Relaxed crystal structures

BaRh2B2C (I4/mmm), relaxed in r2SCAN:
{"group": "I4/mmm", "cell": {"a": 3.99, "c": 10.348}, "sites": [["Ba", "2a", 0, 0, 0], ["Rh", "4d", 0, 0.5, 0.25], ["B", "4e", 0, 0, 0.3553], ["C", "2b", 0, 0, 0.5]]}

LaCu2B2C (I4/mmm), relaxed in r2SCAN:
{"group": "I4/mmm", "cell": {"a": 3.738, "c": 10.786}, "sites": [["La", "2a", 0, 0, 0], ["Cu", "4d", 0, 0.5, 0.25], ["B", "4e", 0, 0, 0.3644], ["C", "2b", 0, 0, 0.5]]}

LaCo2B2C (I4/mmm), relaxed in r2SCAN:
{"group": "I4/mmm", "cell": {"a": 3.698, "c": 10.3}, "sites": [["La", "2a", 0, 0, 0], ["Co", "4d", 0, 0.5, 0.25], ["B", "4e", 0, 0, 0.354], ["C", "2b", 0, 0, 0.5]]}

LaCo2B2C (I4/mmm), no spin, relaxed in r2SCAN:
{"group": "I4/mmm", "cell": {"a": 3.709, "c": 10.002}, "sites": [["La", "2a", 0, 0, 0], ["Co", "4d", 0, 0.5, 0.25], ["B", "4e", 0, 0, 0.3487], ["C", "2b", 0, 0, 0.5]]}

SrPd2B2C (I4/mmm), relaxed in r2SCAN:
{"group": "I4/mmm", "cell": {"a": 3.947, "c": 10.332}, "sites": [["Sr", "2a", 0, 0, 0], ["Pd", "4d", 0, 0.5, 0.25], ["B", "4e", 0, 0, 0.3585], ["C", "2b", 0, 0, 0.5]]}

SrCu2B2C (I4/mmm), relaxed in r2SCAN:
{"group": "I4/mmm", "cell": {"a": 3.877, "c": 9.827}, "sites": [["Sr", "2a", 0, 0, 0], ["Cu", "4d", 0, 0.5, 0.25], ["B", "4e", 0, 0, 0.3516], ["C", "2b", 0, 0, 0.5]]}

BaPd2B2C (I4/mmm), relaxed in r2SCAN:
{"group": "I4/mmm", "cell": {"a": 4.108, "c": 10.194}, "sites": [["Ba", "2a", 0, 0, 0], ["Pd", "4d", 0, 0.5, 0.25], ["B", "4e", 0, 0, 0.3564], ["C", "2b", 0, 0, 0.5]]}
